Relaxed surfaces of SbBiAg2Li4 (P-4m2)

Miller indices refer to the conventional cell with roughly a = 4.7 Å, c = 6.7 Å. A slab's termination, or an adsorbate's site, needn't be the most stable one. Unless it was free, the lattice is the bulk crystal's, which may come from another functional.

A (100) slab (6 Ag, 3 Bi, 12 Li and 3 Sb atoms), relaxed in r2SCAN+rVV10 with the first 8 atoms held:
24
Lattice="4.7071 0 0 0 6.6897 0 0 0 26.2277" pbc="T T F"
Sb 0 0 11.937
Ag 2.354 1.6 11.937
Li 0 3.345 11.937
Li 2.354 5.052 11.937
Li 2.354 0 14.291
Li 0 1.638 14.291
Bi 2.354 3.345 14.291
Ag 0 5.089 14.291
Sb 0 0 7.129
Li 2.354 5.296 7.081
Li 0 3.179 7.432
Ag 2.354 1.396 7.504
Bi 2.354 3.395 9.526
Li 0 1.514 9.576
Ag 0 5.162 9.552
Li 2.354 6.574 9.671
Li 0 3.231 16.439
Sb 0 0.079 16.661
Li 2.354 4.9 16.699
Ag 2.354 1.743 16.795
Ag 0 4.791 18.563
Li 2.354 6.51 18.839
Li 0 1.932 18.881
Bi 2.354 3.382 19.292

A (112) slab (10 Ag, 5 Bi, 20 Li and 5 Sb atoms), relaxed in r2SCAN+rVV10 with the first 8 atoms held:
40
Lattice="6.6568 0 0 0 9.4375 0 0 0 23.999" pbc="T T F"
Ag 1.664 4.703 11.949
Li 4.993 0.059 12.024
Li 0 2.394 11.999
Sb 3.328 2.394 11.999
Li 4.993 4.729 11.975
Li 0 7.113 11.999
Bi 3.328 7.113 11.999
Ag 1.664 0.086 12.05
Bi 3.326 2.391 6.986
Sb 3.275 7.072 7.144
Li 4.738 4.776 7.326
Li 4.713 9.401 7.278
Li 0.212 7.086 7.438
Li 0.126 2.385 7.479
Ag 1.942 0.001 7.628
Ag 1.883 4.739 7.675
Ag 4.913 7.046 9.501
Bi 6.584 0.036 9.617
Li 1.834 2.396 9.595
Ag 4.828 2.424 9.561
Sb 6.584 4.719 9.618
Li 1.773 7.074 9.611
Li 3.434 4.757 9.794
Li 3.423 9.436 9.814
Li 3.434 0.032 14.205
Li 3.423 4.79 14.185
Sb 6.584 0.07 14.381
Li 1.834 2.392 14.404
Ag 4.828 2.365 14.438
Bi 6.584 4.752 14.382
Li 1.773 7.152 14.388
Ag 4.913 7.18 14.498
Ag 1.883 0.049 16.324
Ag 1.942 4.788 16.371
Li 0.126 2.404 16.52
Li 0.212 7.14 16.56
Li 4.738 0.013 16.672
Li 4.713 4.825 16.721
Sb 3.275 7.155 16.855
Bi 3.326 2.398 17.013

A (101) slab (6 Ag, 3 Bi, 12 Li and 3 Sb atoms), relaxed in r2SCAN+rVV10 with the first 10 atoms held:
24
Lattice="4.7071 0 0 0 8.1798 0 0 0 26.0088" pbc="T T F"
Li 0 0.027 11.08
Li 2.354 4.117 11.08
Li 0 5.456 12.022
Li 2.354 1.423 12.062
Sb 0 2.762 13.004
Bi 2.354 6.852 13.004
Ag 2.354 4.071 13.925
Ag 0 0.099 14.008
Li 2.354 1.408 14.929
Li 0 5.498 14.929
Li 0 2.834 7.72
Li 2.354 4.449 8.325
Li 0 7.989 8.259
Bi 2.354 1.48 8.87
Sb 0 5.415 9.183
Ag 2.354 6.861 9.997
Ag 0 2.747 10.296
Li 2.354 6.871 15.813
Li 0 2.753 16.26
Sb 0 0.032 17.039
Bi 2.354 4.143 16.967
Ag 2.354 1.362 17.513
Ag 0 5.544 17.496
Li 2.354 6.853 18.459

A (201) slab (10 Ag, 5 Bi, 20 Li and 5 Sb atoms), relaxed in r2SCAN+rVV10 with the first 16 atoms held:
40
Lattice="4.7071 0 0 0 14.1833 0 0 0 26.1043" pbc="T T F"
Li 0 1.593 11.104
Bi 2.354 8.685 11.104
Li 2.354 3.203 11.67
Ag 0 10.33 11.683
Sb 0 4.748 12.214
Li 2.354 11.84 12.214
Ag 2.354 6.258 12.745
Li 0 13.385 12.757
Bi 2.354 0.812 13.324
Li 0 7.904 13.324
Ag 0 2.458 13.903
Li 2.354 9.514 13.89
Li 2.354 3.967 14.434
Sb 0 11.059 14.434
Li 0 5.512 14.978
Ag 2.354 12.569 14.965
Li 2.354 4.833 7.198
Sb 0 6.381 7.695
Li 0 0.78 8.415
Ag 2.354 7.484 8.506
Bi 2.354 2.402 8.845
Li 0 9.117 9.01
Ag 0 4.036 9.347
Li 2.354 11.308 9.462
Li 2.354 5.276 9.968
Sb 0 12.593 10.033
Ag 2.354 14.15 10.417
Li 0 6.897 10.479
Li 0 14.111 15.267
Bi 2.354 7.199 15.818
Ag 0 8.795 15.975
Li 2.354 1.405 16.061
Li 2.354 10.334 16.615
Sb 0 3.23 16.908
Ag 2.354 4.62 17.024
Li 0 12.04 17.134
Li 0 6.286 17.573
Ag 0 0.638 17.79
Bi 2.354 13.256 17.975
Li 2.354 2.109 18.577
